Relaxed structures from a DFT study of an adlayer of SiCl on Si-terminated Mo3Si(110)

They can include metastable forms and reference structures, such as a clean host or a free molecule. Learned potentials proposed many of the starting structures, and made any amorphous part.

A slab (Cl13Mo48Si37), relaxed in rev-vdW-DF2 with the first 32 atoms held:
98
Lattice="11.9807 0 0 -3.9936 11.2955 0 0 0 25" pbc="T T F"
Si 5.99 0 6
Si 9.984 1.412 6
Si 1.997 2.824 6
Si 5.99 4.236 6
Si -1.997 5.648 6
Si 1.997 7.06 6
Si 5.99 8.472 6
Si -1.997 9.884 6
Mo 0.499 0.706 6.865
Mo 3.494 0.706 6.865
Mo -0.499 3.53 6.865
Mo 8.486 3.53 6.865
Mo 4.493 6.354 6.865
Mo 7.488 6.354 6.865
Mo 0.499 9.178 6.865
Mo 3.494 9.178 6.865
Mo 7.987 0.706 7.729
Mo 5.99 2.118 7.729
Mo 3.994 3.53 7.729
Mo 1.997 4.942 7.729
Mo 0 6.354 7.729
Mo -1.997 7.766 7.729
Mo 7.987 9.178 7.729
Mo 5.99 10.589 7.729
Mo 1.498 2.118 8.594
Mo 10.483 2.118 8.594
Mo 6.489 4.942 8.594
Mo 9.485 4.942 8.594
Mo 2.496 7.766 8.594
Mo 5.491 7.766 8.594
Mo -1.498 10.589 8.594
Mo 1.498 10.589 8.594
Si 3.987 1.435 9.437
Si 8.002 2.803 9.45
Si 7.991 7.064 9.429
Si -0.018 8.448 9.437
Si 4.004 9.895 9.416
Si -0.003 0.013 9.458
Si -0.01 4.209 9.456
Si 3.984 5.64 9.46
Mo 6.508 0.754 10.311
Mo 5.438 3.481 10.307
Mo 1.459 6.252 10.329
Mo -2.57 9.109 10.319
Mo 6.561 9.241 10.285
Mo 9.462 0.61 10.359
Mo 2.532 3.605 10.369
Mo -1.475 6.424 10.357
Mo 7.975 4.947 11.038
Mo -0.007 10.584 11.048
Mo 2.002 0.669 11.08
Mo 5.996 6.346 11.096
Mo 3.986 7.788 11.111
Mo 1.973 9.195 11.076
Mo 0.029 2.098 11.227
Mo 9.995 3.562 11.187
Mo 4.358 10.444 12.128
Mo 4.467 2.059 12.181
Mo 7.616 2.197 12.169
Mo 0.408 4.825 12.243
Mo 8.331 7.6 12.302
Mo -0.326 7.958 12.307
Mo 3.653 5.221 12.494
Mo 7.517 10.684 12.49
Si 1.942 7.065 12.601
Si 5.981 8.528 12.611
Si 9.998 1.462 12.701
Si 2.065 2.878 12.719
Si 6.079 4.121 12.666
Si -1.985 5.708 12.729
Si -2.074 9.747 12.665
Si 1.96 11.259 12.749
Si 3.182 0.446 13.643
Si 8.693 3.758 13.748
Si 4.204 7.397 13.698
Si 0.909 0.952 13.832
Si 0.267 9.709 14.069
Si 7.841 0.834 14.202
Si 2.02 4.73 14.238
Si 7.934 5.954 14.226
Si -0.157 6.404 14.184
Si 7.961 8.918 14.402
Si 5.87 10.971 14.354
Si 5.436 5.37 14.518
Cl 4.275 1.923 14.82
Cl 2.961 8.268 15.174
Si 6.131 7.659 15.261
Cl 9.813 3.232 15.466
Cl 0.544 1.567 15.794
Cl -2.799 9.388 16.017
Cl 7.048 0.874 16.111
Cl -0.347 6.49 16.209
Cl 0.433 9.753 16.18
Cl 5.455 4.376 16.333
Cl 2.123 4.462 16.262
Cl 8.449 6.133 16.294
Cl 6.04 10.739 16.412
Cl 5.481 7.63 17.231

A slab (Cl13Mo48Si37), relaxed in rev-vdW-DF2 with the first 32 atoms held:
98
Lattice="11.9807 0 0 -3.9936 11.2955 0 0 0 25" pbc="T T F"
Si 5.99 0 6
Si 9.984 1.412 6
Si 1.997 2.824 6
Si 5.99 4.236 6
Si -1.997 5.648 6
Si 1.997 7.06 6
Si 5.99 8.472 6
Si -1.997 9.884 6
Mo 0.499 0.706 6.865
Mo 3.494 0.706 6.865
Mo -0.499 3.53 6.865
Mo 8.486 3.53 6.865
Mo 4.493 6.354 6.865
Mo 7.488 6.354 6.865
Mo 0.499 9.178 6.865
Mo 3.494 9.178 6.865
Mo 7.987 0.706 7.729
Mo 5.99 2.118 7.729
Mo 3.994 3.53 7.729
Mo 1.997 4.942 7.729
Mo 0 6.354 7.729
Mo -1.997 7.766 7.729
Mo 7.987 9.178 7.729
Mo 5.99 10.589 7.729
Mo 1.498 2.118 8.594
Mo 10.483 2.118 8.594
Mo 6.489 4.942 8.594
Mo 9.485 4.942 8.594
Mo 2.496 7.766 8.594
Mo 5.491 7.766 8.594
Mo -1.498 10.589 8.594
Mo 1.498 10.589 8.594
Si 11.969 0.006 9.448
Si 3.991 1.425 9.433
Si 7.987 2.811 9.444
Si 0.007 4.217 9.433
Si 7.979 7.056 9.403
Si -0.006 8.444 9.447
Si 3.986 9.881 9.43
Si 3.983 5.627 9.472
Mo 9.44 0.604 10.346
Mo 6.501 0.772 10.331
Mo 5.42 3.479 10.313
Mo 1.469 6.258 10.331
Mo -1.468 6.417 10.315
Mo -2.566 9.119 10.317
Mo 6.535 9.255 10.285
Mo 2.553 3.567 10.38
Mo 1.989 0.688 11.07
Mo 9.992 3.536 11.118
Mo 7.99 4.946 11.07
Mo 5.982 6.336 11.132
Mo 1.97 9.194 11.121
Mo -0.008 10.591 11.052
Mo 0.015 2.081 11.165
Mo 3.982 7.752 11.162
Mo 0.381 4.811 12.077
Mo 8.384 7.653 12.102
Mo 4.355 10.44 12.13
Mo 7.629 2.246 12.19
Mo 4.457 2.104 12.302
Mo -0.329 7.878 12.283
Mo 7.536 10.735 12.475
Si 6.039 4.225 12.642
Mo 3.564 5.132 12.648
Si 6.026 8.545 12.603
Si 10.001 1.469 12.684
Si -1.975 5.742 12.72
Si 1.989 7.087 12.669
Si -2.05 9.735 12.665
Si 5.967 0.028 12.753
Si 1.998 2.894 12.795
Si 3.242 0.34 13.515
Si 8.762 3.907 13.747
Si 0.982 0.918 13.927
Si 4.571 7.123 13.859
Si 0.312 9.591 14.018
Si 7.883 0.837 14.201
Si -0.088 6.456 14.297
Si 8.077 8.818 14.3
Si 5.881 10.869 14.313
Si 1.707 5.004 14.36
Si 4.735 4.547 14.81
Cl 4.527 2.36 14.991
Cl 10.213 3.119 15.13
Si 7.165 4.935 15.149
Cl 3.341 8.255 15.174
Si 6.602 7.245 15.27
Cl -2.691 9.229 15.937
Cl 0.672 1.115 15.98
Cl 7.066 0.729 16.102
Cl -1.195 6.306 16.053
Cl 0.586 9.471 16.102
Cl 1.438 4.079 16.188
Cl 5.992 10.517 16.339
Cl 4.282 5.115 16.765
Cl 7.579 4.217 17.052
Cl 6.379 7.527 17.319

A slab (Cl14Mo48Si38), relaxed in rev-vdW-DF2 with the first 32 atoms held:
100
Lattice="11.9807 0 0 -3.9936 11.2955 0 0 0 25" pbc="T T F"
Si 5.99 0 6
Si 9.984 1.412 6
Si 1.997 2.824 6
Si 5.99 4.236 6
Si -1.997 5.648 6
Si 1.997 7.06 6
Si 5.99 8.472 6
Si -1.997 9.884 6
Mo 0.499 0.706 6.865
Mo 3.494 0.706 6.865
Mo -0.499 3.53 6.865
Mo 8.486 3.53 6.865
Mo 4.493 6.354 6.865
Mo 7.488 6.354 6.865
Mo 0.499 9.178 6.865
Mo 3.494 9.178 6.865
Mo 7.987 0.706 7.729
Mo 5.99 2.118 7.729
Mo 3.994 3.53 7.729
Mo 1.997 4.942 7.729
Mo 0 6.354 7.729
Mo -1.997 7.766 7.729
Mo 7.987 9.178 7.729
Mo 5.99 10.589 7.729
Mo 1.498 2.118 8.594
Mo 10.483 2.118 8.594
Mo 6.489 4.942 8.594
Mo 9.485 4.942 8.594
Mo 2.496 7.766 8.594
Mo 5.491 7.766 8.594
Mo -1.498 10.589 8.594
Mo 1.498 10.589 8.594
Si 3.986 1.406 9.438
Si 7.993 2.797 9.415
Si -0.006 4.234 9.443
Si 4 5.644 9.411
Si 7.985 7.074 9.431
Si 0.006 8.493 9.441
Si 4.001 9.916 9.427
Si 7.986 11.281 9.466
Mo 5.421 3.433 10.318
Mo 2.523 3.596 10.291
Mo 1.462 6.288 10.27
Mo -1.455 6.432 10.292
Mo 9.46 0.61 10.424
Mo 6.535 0.791 10.353
Mo -2.551 9.101 10.363
Mo 6.526 9.219 10.368
Mo -0.034 2.107 11.099
Mo 9.978 3.532 11.099
Mo 7.976 4.941 11.063
Mo 5.987 6.356 11.073
Mo 3.978 7.772 11.077
Mo 2.012 9.207 11.137
Mo 0.045 10.654 11.131
Mo 2.002 0.719 11.178
Mo 7.657 2.361 12.161
Mo 0.385 4.89 12.211
Mo 3.614 5.104 12.169
Mo -0.334 7.861 12.165
Mo 4.327 10.393 12.223
Mo 4.428 2.038 12.303
Mo 8.406 7.628 12.285
Mo 7.593 10.67 12.352
Si 6.038 4.244 12.587
Si 9.918 5.605 12.622
Si 2.028 7.025 12.643
Si -1.957 9.832 12.636
Si 6.024 0.068 12.735
Si 2.074 3.02 12.663
Si 9.941 1.47 12.819
Si 5.93 8.399 12.751
Si 1.031 1.046 13.631
Si -0.22 3.086 13.805
Si 4.859 6.445 13.947
Si -0.222 6.176 14.255
Si -0.33 8.894 14.347
Si 3.844 3.923 14.37
Si 7.933 9.068 14.364
Si 9.46 6.832 14.643
Si 10.751 0.231 14.685
Si 5.362 1.98 14.692
Si 7.44 2.983 14.659
Si 4.722 10.462 14.7
Cl 2.343 0.554 15.235
Si 5.945 4.745 15.316
Cl 1.222 9.85 15.279
Cl 3.54 7.376 15.359
Cl -0.865 3.68 15.717
Si -2.167 8.981 15.694
Cl 2.463 3.834 15.933
Cl 6.532 8.539 15.932
Cl 8.526 5.813 16.227
Cl 0.546 6.624 16.173
Cl 8.359 2.403 16.447
Cl 11.423 0.546 16.634
Cl 3.864 10.466 16.58
Cl 4.955 1.424 16.661
Cl 5.625 4.936 17.358
Cl -2.064 9.132 17.732

A slab (Cl14Mo48Si38), relaxed in rev-vdW-DF2 with the first 32 atoms held:
100
Lattice="11.9807 0 0 -3.9936 11.2955 0 0 0 25" pbc="T T F"
Si 5.99 0 6
Si 9.984 1.412 6
Si 1.997 2.824 6
Si 5.99 4.236 6
Si -1.997 5.648 6
Si 1.997 7.06 6
Si 5.99 8.472 6
Si -1.997 9.884 6
Mo 0.499 0.706 6.865
Mo 3.494 0.706 6.865
Mo -0.499 3.53 6.865
Mo 8.486 3.53 6.865
Mo 4.493 6.354 6.865
Mo 7.488 6.354 6.865
Mo 0.499 9.178 6.865
Mo 3.494 9.178 6.865
Mo 7.987 0.706 7.729
Mo 5.99 2.118 7.729
Mo 3.994 3.53 7.729
Mo 1.997 4.942 7.729
Mo 0 6.354 7.729
Mo -1.997 7.766 7.729
Mo 7.987 9.178 7.729
Mo 5.99 10.589 7.729
Mo 1.498 2.118 8.594
Mo 10.483 2.118 8.594
Mo 6.489 4.942 8.594
Mo 9.485 4.942 8.594
Mo 2.496 7.766 8.594
Mo 5.491 7.766 8.594
Mo -1.498 10.589 8.594
Mo 1.498 10.589 8.594
Si 3.978 1.414 9.417
Si 7.978 2.794 9.429
Si 3.99 5.646 9.422
Si 8.005 7.078 9.429
Si -0.026 8.436 9.428
Si 3.992 9.887 9.386
Si -0.02 4.228 9.465
Si 7.984 11.287 9.463
Mo 9.441 0.613 10.346
Mo 6.506 0.795 10.338
Mo 5.417 3.436 10.289
Mo 2.488 3.602 10.326
Mo 1.445 6.258 10.3
Mo -1.465 6.385 10.434
Mo -2.556 9.114 10.392
Mo 6.558 9.239 10.363
Mo 7.995 4.932 11.033
Mo 2.02 0.714 11.134
Mo -0.017 2.089 11.138
Mo 9.97 3.477 11.094
Mo 6.019 6.385 11.073
Mo 3.997 7.78 11.091
Mo 2.003 9.169 11.084
Mo 0.039 10.614 11.067
Mo -0.274 7.926 12.123
Mo 4.336 10.413 12.051
Mo 4.422 2.058 12.24
Mo 3.643 5.114 12.184
Mo 8.48 7.667 12.344
Mo 7.572 2.3 12.361
Mo 0.272 4.896 12.374
Mo 7.599 10.664 12.424
Si 6.039 4.274 12.515
Si 2.021 7.003 12.649
Si 9.848 1.367 12.728
Si 6.004 8.499 12.72
Si -1.9 9.864 12.674
Si 1.904 11.22 12.722
Si 2.088 3.114 12.778
Si 9.732 5.381 12.854
Si 1.372 1.027 13.511
Si 4.793 6.68 13.829
Si 7.849 0.315 14.1
Si 5.859 1.883 14.248
Si -0.022 3.272 14.23
Si 8.145 4.031 14.223
Si 4.221 3.941 14.307
Si -0.195 6.349 14.309
Si -0.433 8.893 14.424
Si 11.258 0.984 14.515
Si 7.893 9.212 14.46
Si -2.454 7 14.602
Si 6.162 5.183 15.082
Cl 3.56 7.672 15.234
Cl 1.143 9.863 15.391
Cl 2.478 0.585 15.509
Si -2.169 9.718 15.72
Cl 8.803 3.175 16.049
Cl 3.067 3.848 16.034
Cl 6.543 8.656 15.962
Cl 4.195 11.113 16.054
Cl 0.675 6.714 16.188
Cl 5.651 1.743 16.312
Cl 0 3.672 16.287
Cl 11.285 0.533 16.54
Cl 9.024 6.548 16.569
Cl 6.032 5.289 17.149
Cl -1.994 9.628 17.766

A slab (Cl14Mo48Si38), relaxed in rev-vdW-DF2 with the first 32 atoms held:
100
Lattice="11.9807 0 0 -3.9936 11.2955 0 0 0 25" pbc="T T F"
Si 5.99 0 6
Si 9.984 1.412 6
Si 1.997 2.824 6
Si 5.99 4.236 6
Si -1.997 5.648 6
Si 1.997 7.06 6
Si 5.99 8.472 6
Si -1.997 9.884 6
Mo 0.499 0.706 6.865
Mo 3.494 0.706 6.865
Mo -0.499 3.53 6.865
Mo 8.486 3.53 6.865
Mo 4.493 6.354 6.865
Mo 7.488 6.354 6.865
Mo 0.499 9.178 6.865
Mo 3.494 9.178 6.865
Mo 7.987 0.706 7.729
Mo 5.99 2.118 7.729
Mo 3.994 3.53 7.729
Mo 1.997 4.942 7.729
Mo 0 6.354 7.729
Mo -1.997 7.766 7.729
Mo 7.987 9.178 7.729
Mo 5.99 10.589 7.729
Mo 1.498 2.118 8.594
Mo 10.483 2.118 8.594
Mo 6.489 4.942 8.594
Mo 9.485 4.942 8.594
Mo 2.496 7.766 8.594
Mo 5.491 7.766 8.594
Mo -1.498 10.589 8.594
Mo 1.498 10.589 8.594
Si 7.978 2.788 9.407
Si 0.009 4.248 9.432
Si 7.995 7.078 9.427
Si 3.985 9.892 9.449
Si 3.983 1.386 9.454
Si 3.982 5.667 9.453
Si 0.014 8.492 9.467
Si -3.991 11.287 9.46
Mo 5.41 3.448 10.292
Mo 2.503 3.586 10.321
Mo 1.454 6.273 10.343
Mo -1.44 6.414 10.276
Mo -2.536 9.138 10.31
Mo 6.545 9.215 10.342
Mo 9.476 0.607 10.357
Mo 6.528 0.771 10.377
Mo 8.023 4.944 11.041
Mo -0.015 2.124 11.082
Mo 9.994 3.498 11.075
Mo 6.012 6.351 11.096
Mo 1.999 9.183 11.134
Mo 1.997 0.74 11.167
Mo 4.018 7.81 11.162
Mo 0.006 10.645 11.227
Mo 7.72 2.393 12.146
Mo 3.595 5.05 12.179
Mo 8.511 7.587 12.201
Mo -0.393 7.801 12.242
Mo 4.351 10.515 12.218
Mo 4.448 2.114 12.27
Mo 0.328 4.777 12.333
Mo 7.597 10.651 12.374
Si 6.05 4.229 12.541
Si 9.965 5.581 12.612
Si 2.068 2.916 12.749
Si 2.016 7.021 12.655
Si -2.017 9.828 12.652
Si 6.056 0.12 12.756
Si 9.956 1.338 12.751
Si 6.028 8.601 12.763
Si 4.524 6.842 13.611
Si 0.658 1.094 13.674
Si 6.933 6.449 13.653
Si 0.446 9.639 13.685
Si 0.223 6.364 14.208
Si 0.024 3.249 14.263
Si 4.293 3.979 14.337
Si -2.272 7.814 14.364
Si 5.708 1.802 14.519
Si 7.794 2.921 14.587
Si 4.831 10.432 14.673
Si 7.09 10.305 14.95
Cl 2.009 9.329 15.069
Si 6.468 4.696 15.208
Si -1.198 9.74 15.33
Cl 2.311 0.587 15.387
Cl 4.179 7.298 15.633
Cl 9.724 6.129 15.754
Cl 7.488 8.474 16.023
Cl 3.178 3.821 16.089
Cl 0.934 6.565 16.113
Cl 9 2.47 16.194
Cl 0.033 3.502 16.323
Cl 5.276 1.087 16.424
Cl 11.482 0.252 16.598
Cl 4.153 10.668 16.638
Cl 6.465 5.172 17.215
Cl -0.867 9.461 17.354

A slab (Cl14Mo48Si38), relaxed in rev-vdW-DF2 with the first 32 atoms held:
100
Lattice="11.9807 0 0 -3.9936 11.2955 0 0 0 25" pbc="T T F"
Si 5.99 0 6
Si 9.984 1.412 6
Si 1.997 2.824 6
Si 5.99 4.236 6
Si -1.997 5.648 6
Si 1.997 7.06 6
Si 5.99 8.472 6
Si -1.997 9.884 6
Mo 0.499 0.706 6.865
Mo 3.494 0.706 6.865
Mo -0.499 3.53 6.865
Mo 8.486 3.53 6.865
Mo 4.493 6.354 6.865
Mo 7.488 6.354 6.865
Mo 0.499 9.178 6.865
Mo 3.494 9.178 6.865
Mo 7.987 0.706 7.729
Mo 5.99 2.118 7.729
Mo 3.994 3.53 7.729
Mo 1.997 4.942 7.729
Mo 0 6.354 7.729
Mo -1.997 7.766 7.729
Mo 7.987 9.178 7.729
Mo 5.99 10.589 7.729
Mo 1.498 2.118 8.594
Mo 10.483 2.118 8.594
Mo 6.489 4.942 8.594
Mo 9.485 4.942 8.594
Mo 2.496 7.766 8.594
Mo 5.491 7.766 8.594
Mo -1.498 10.589 8.594
Mo 1.498 10.589 8.594
Si 3.985 1.415 9.418
Si 7.971 2.801 9.427
Si 3.976 5.646 9.436
Si 8.01 7.078 9.417
Si 3.987 9.889 9.381
Si -0.006 4.234 9.455
Si -0.02 8.432 9.47
Si 7.989 11.285 9.463
Mo 9.435 0.615 10.332
Mo 6.506 0.794 10.334
Mo 5.415 3.446 10.295
Mo 2.5 3.598 10.342
Mo 6.551 9.239 10.348
Mo 1.439 6.275 10.364
Mo -1.466 6.371 10.415
Mo -2.527 9.108 10.402
Mo 8.008 4.927 11.039
Mo 2.024 0.733 11.114
Mo -0.018 2.073 11.142
Mo 9.967 3.467 11.076
Mo 6.024 6.379 11.068
Mo 4.026 7.792 11.06
Mo 1.991 9.18 11.089
Mo 0.044 10.615 11.079
Mo 4.342 10.427 12.035
Mo 4.445 2.068 12.248
Mo 3.653 5.145 12.23
Mo 8.421 7.639 12.212
Mo 7.587 2.295 12.349
Mo 0.272 4.756 12.306
Mo -0.34 7.844 12.349
Mo 7.598 10.625 12.39
Si 6.054 4.275 12.521
Si 9.861 1.353 12.719
Si 2.148 7.164 12.653
Si 5.986 8.507 12.729
Si -1.873 9.949 12.684
Si 1.919 11.23 12.723
Si 2.133 3.083 12.795
Si 9.784 5.38 12.86
Si 1.391 1 13.507
Si 4.886 6.679 13.893
Si 7.866 0.31 14.095
Si -0.009 3.219 14.216
Si 8.221 4.022 14.174
Si 0.579 6.273 14.153
Si 5.9 1.891 14.256
Si 4.291 3.981 14.342
Si -2.225 7.32 14.287
Si -0.309 9.111 14.441
Si 8.008 9.205 14.427
Si 11.274 0.933 14.499
Si 6.3 5.179 15.072
Cl 3.765 7.682 15.374
Cl 1.3 9.842 15.54
Cl 2.495 0.677 15.621
Si -2.068 9.813 15.704
Cl 8.942 3.151 15.973
Cl 6.787 8.54 15.99
Cl 4.273 11.095 16.035
Cl 3.209 3.91 16.117
Cl 9.557 6.478 16.178
Cl 0.838 6.625 16.155
Cl 5.746 1.77 16.325
Cl 0.146 3.581 16.268
Cl 11.306 0.477 16.523
Cl 6.343 5.299 17.141
Cl -2.044 9.57 17.747

A slab (Cl15Mo48Si39), relaxed in rev-vdW-DF2 with the first 32 atoms held:
102
Lattice="11.9807 0 0 -3.9936 11.2955 0 0 0 25" pbc="T T F"
Si 5.99 0 6
Si 9.984 1.412 6
Si 1.997 2.824 6
Si 5.99 4.236 6
Si -1.997 5.648 6
Si 1.997 7.06 6
Si 5.99 8.472 6
Si -1.997 9.884 6
Mo 0.499 0.706 6.865
Mo 3.494 0.706 6.865
Mo -0.499 3.53 6.865
Mo 8.486 3.53 6.865
Mo 4.493 6.354 6.865
Mo 7.488 6.354 6.865
Mo 0.499 9.178 6.865
Mo 3.494 9.178 6.865
Mo 7.987 0.706 7.729
Mo 5.99 2.118 7.729
Mo 3.994 3.53 7.729
Mo 1.997 4.942 7.729
Mo 0 6.354 7.729
Mo -1.997 7.766 7.729
Mo 7.987 9.178 7.729
Mo 5.99 10.589 7.729
Mo 1.498 2.118 8.594
Mo 10.483 2.118 8.594
Mo 6.489 4.942 8.594
Mo 9.485 4.942 8.594
Mo 2.496 7.766 8.594
Mo 5.491 7.766 8.594
Mo -1.498 10.589 8.594
Mo 1.498 10.589 8.594
Si 3.969 1.39 9.444
Si 7.991 2.794 9.445
Si -0.001 4.251 9.43
Si 3.983 5.652 9.444
Si 7.978 7.052 9.415
Si 3.996 9.892 9.416
Si 7.982 11.289 9.448
Si -0.001 8.478 9.472
Mo 6.507 0.755 10.342
Mo 5.42 3.441 10.273
Mo 2.509 3.61 10.331
Mo 1.454 6.292 10.343
Mo -1.464 6.405 10.335
Mo -2.565 9.098 10.32
Mo 6.546 9.21 10.342
Mo 9.451 0.576 10.385
Mo 1.989 0.751 11.14
Mo -0.028 2.12 11.074
Mo 9.982 3.498 11.099
Mo 7.989 4.952 11.075
Mo 5.994 6.358 11.123
Mo 4.015 7.792 11.084
Mo 2.011 9.189 11.125
Mo 0.03 10.63 11.206
Mo 4.428 2.083 12.172
Mo 7.663 2.207 12.207
Mo 8.451 7.678 12.195
Mo 4.309 10.377 12.159
Mo 0.373 4.8 12.263
Mo 3.672 5.094 12.255
Mo -0.343 7.863 12.296
Mo 7.581 10.655 12.435
Si 6.038 4.131 12.529
Si -1.972 9.912 12.562
Si 9.972 1.384 12.697
Si 2.13 2.998 12.724
Si 9.958 5.593 12.671
Si 2.138 7.104 12.658
Si 6.01 8.523 12.728
Si 6.017 0.119 12.773
Si 0.636 1.301 13.547
Si 8.311 4.108 13.707
Si 5.097 6.564 13.839
Si 0.254 9.757 13.794
Si 0.527 6.345 14.161
Si -2.007 7.398 14.224
Si 0.027 3.427 14.332
Si 4.479 3.945 14.425
Si 8.308 9.165 14.378
Si 5.282 1.604 14.673
Si 6.497 11.225 14.69
Si 7.549 1.642 14.839
Si 4.265 10.756 14.896
Si 6.608 5.154 14.975
Cl 10.027 3.58 15.3
Cl 1.733 9.436 15.277
Si -1.55 10.004 15.317
Cl 2.033 0.799 15.426
Cl 4.082 7.413 15.451
Cl 7.117 8.66 16.031
Cl 0.944 6.55 16.143
Cl -2.263 6.612 16.127
Cl 0.791 3.446 16.283
Cl 3.698 4.154 16.344
Cl 11.136 0.63 16.545
Cl 4.752 0.978 16.612
Cl 7.791 2.393 16.806
Cl 4.177 10.19 16.935
Cl 6.733 5.478 17.01
Cl -1.311 9.579 17.325

A slab (Cl15Mo48Si39), relaxed in rev-vdW-DF2 with the first 32 atoms held:
102
Lattice="11.9807 0 0 -3.9936 11.2955 0 0 0 25" pbc="T T F"
Si 5.99 0 6
Si 9.984 1.412 6
Si 1.997 2.824 6
Si 5.99 4.236 6
Si -1.997 5.648 6
Si 1.997 7.06 6
Si 5.99 8.472 6
Si -1.997 9.884 6
Mo 0.499 0.706 6.865
Mo 3.494 0.706 6.865
Mo -0.499 3.53 6.865
Mo 8.486 3.53 6.865
Mo 4.493 6.354 6.865
Mo 7.488 6.354 6.865
Mo 0.499 9.178 6.865
Mo 3.494 9.178 6.865
Mo 7.987 0.706 7.729
Mo 5.99 2.118 7.729
Mo 3.994 3.53 7.729
Mo 1.997 4.942 7.729
Mo 0 6.354 7.729
Mo -1.997 7.766 7.729
Mo 7.987 9.178 7.729
Mo 5.99 10.589 7.729
Mo 1.498 2.118 8.594
Mo 10.483 2.118 8.594
Mo 6.489 4.942 8.594
Mo 9.485 4.942 8.594
Mo 2.496 7.766 8.594
Mo 5.491 7.766 8.594
Mo -1.498 10.589 8.594
Mo 1.498 10.589 8.594
Si 3.971 1.402 9.429
Si 7.989 2.798 9.44
Si -0.003 4.249 9.435
Si 7.982 7.062 9.418
Si 3.997 9.89 9.418
Si 3.983 5.652 9.452
Si 0.003 8.468 9.456
Si 7.984 11.28 9.465
Mo 6.509 0.759 10.328
Mo 5.417 3.452 10.272
Mo 2.502 3.62 10.332
Mo 1.448 6.283 10.348
Mo -1.45 6.403 10.329
Mo -2.529 9.087 10.336
Mo 6.55 9.195 10.348
Mo 9.451 0.599 10.367
Mo 1.992 0.752 11.138
Mo -0.026 2.137 11.089
Mo 9.977 3.519 11.104
Mo 7.979 4.961 11.061
Mo 5.985 6.367 11.148
Mo 3.991 7.789 11.086
Mo 1.987 9.189 11.124
Mo 0.006 10.632 11.143
Mo 4.421 2.067 12.129
Mo 4.32 10.395 12.108
Mo 7.659 2.224 12.192
Mo 8.469 7.637 12.193
Mo 0.365 4.807 12.306
Mo 3.666 5.074 12.291
Mo -0.364 7.874 12.318
Mo 7.608 10.671 12.325
Si 6.042 4.127 12.537
Si -1.969 9.923 12.618
Si 6.03 0.136 12.742
Si 9.97 1.391 12.703
Si 2.131 2.974 12.737
Si 9.975 5.647 12.683
Si 2.113 7.076 12.658
Si 5.957 8.508 12.733
Si 0.607 1.286 13.519
Si 8.382 4.104 13.684
Si 0.5 9.771 13.73
Si 5.102 6.505 13.871
Si 0.449 6.368 14.186
Si 7.77 8.978 14.226
Si -1.976 7.907 14.335
Si 0.057 3.409 14.364
Si 4.507 3.937 14.464
Si 5.262 1.587 14.618
Si 10.454 0.005 14.65
Si 7.534 1.586 14.794
Si 4.25 10.693 14.883
Si 6.686 5.139 14.965
Cl 2.036 9.301 15.161
Cl 10.062 3.551 15.325
Si -1.118 9.857 15.451
Cl 4.278 7.358 15.583
Cl 1.838 0.36 15.678
Cl -2.202 6.561 15.934
Cl 1.016 6.516 16.136
Cl 7.347 8.764 16.238
Cl 0.92 3.364 16.258
Cl 3.822 4.119 16.428
Cl 10.976 0.752 16.53
Cl 4.724 0.868 16.519
Cl 7.729 2.387 16.747
Cl 6.864 5.498 16.988
Cl 4.254 10.202 16.955
Cl -0.766 9.32 17.419

A slab (Cl15Mo48Si39), relaxed in rev-vdW-DF2 with the first 32 atoms held:
102
Lattice="11.9807 0 0 -3.9936 11.2955 0 0 0 25" pbc="T T F"
Si 5.99 0 6
Si 9.984 1.412 6
Si 1.997 2.824 6
Si 5.99 4.236 6
Si -1.997 5.648 6
Si 1.997 7.06 6
Si 5.99 8.472 6
Si -1.997 9.884 6
Mo 0.499 0.706 6.865
Mo 3.494 0.706 6.865
Mo -0.499 3.53 6.865
Mo 8.486 3.53 6.865
Mo 4.493 6.354 6.865
Mo 7.488 6.354 6.865
Mo 0.499 9.178 6.865
Mo 3.494 9.178 6.865
Mo 7.987 0.706 7.729
Mo 5.99 2.118 7.729
Mo 3.994 3.53 7.729
Mo 1.997 4.942 7.729
Mo 0 6.354 7.729
Mo -1.997 7.766 7.729
Mo 7.987 9.178 7.729
Mo 5.99 10.589 7.729
Mo 1.498 2.118 8.594
Mo 10.483 2.118 8.594
Mo 6.489 4.942 8.594
Mo 9.485 4.942 8.594
Mo 2.496 7.766 8.594
Mo 5.491 7.766 8.594
Mo -1.498 10.589 8.594
Mo 1.498 10.589 8.594
Si 0.029 0.018 9.441
Si 3.978 1.422 9.446
Si 7.971 2.814 9.425
Si 8.003 7.067 9.42
Si 3.981 9.894 9.393
Si 0.002 4.24 9.458
Si 3.988 5.663 9.459
Si -0.002 8.454 9.454
Mo 9.406 0.637 10.308
Mo 6.506 0.755 10.312
Mo 5.436 3.46 10.325
Mo 2.502 3.608 10.335
Mo 6.555 9.253 10.274
Mo 1.454 6.28 10.353
Mo -1.422 6.376 10.355
Mo -2.503 9.065 10.356
Mo -0.042 2.144 11.134
Mo 9.948 3.517 11.112
Mo 7.975 4.974 11.05
Mo 6.01 6.409 11.144
Mo 4.02 7.887 11.119
Mo 1.975 9.202 11.112
Mo -0.021 10.618 11.134
Mo 1.978 0.746 11.206
Mo 7.557 10.635 12.058
Mo 4.455 2.01 12.184
Mo 7.541 2.255 12.186
Mo 3.706 5.08 12.2
Mo 8.514 7.644 12.18
Mo 4.414 10.507 12.162
Mo 0.421 4.793 12.377
Mo -0.298 7.812 12.375
Si 9.896 1.332 12.643
Si 6.08 4.285 12.641
Si 6.061 0.083 12.712
Si 9.971 5.602 12.733
Si 2.072 7.027 12.651
Si 6.131 8.558 12.657
Si -1.971 9.885 12.668
Si 2.172 2.942 12.756
Si 0.534 1.128 13.537
Si 4.427 7.004 13.555
Si 8.846 3.733 13.707
Si 0.858 9.586 13.764
Si 4.148 3.75 14.195
Si 6.054 2.198 14.358
Si 0.333 3.313 14.386
Si 0.182 6.247 14.39
Si -2.016 8.156 14.352
Si 5.11 10.681 14.598
Si 7.409 10.894 15.135
Cl 2.434 9.241 15.174
Cl 10.254 2.922 15.315
Si 5.38 8.4 15.278
Cl 6.806 5.868 15.435
Si 7.826 8.588 15.416
Si -0.781 9.889 15.442
Si 7.317 3.829 15.537
Cl 2.37 0.481 15.721
Cl -1.51 6.168 15.859
Cl 1.592 6.44 15.903
Cl 5.381 1.045 15.998
Cl 8.324 0.443 16.22
Cl 4.061 4.188 16.223
Cl 1.066 3.329 16.337
Cl 11.484 0.346 17.087
Cl 4.73 7.96 17.207
Cl 8.296 8.197 17.419
Cl -0.21 9.349 17.352
Cl 7.731 3.585 17.548
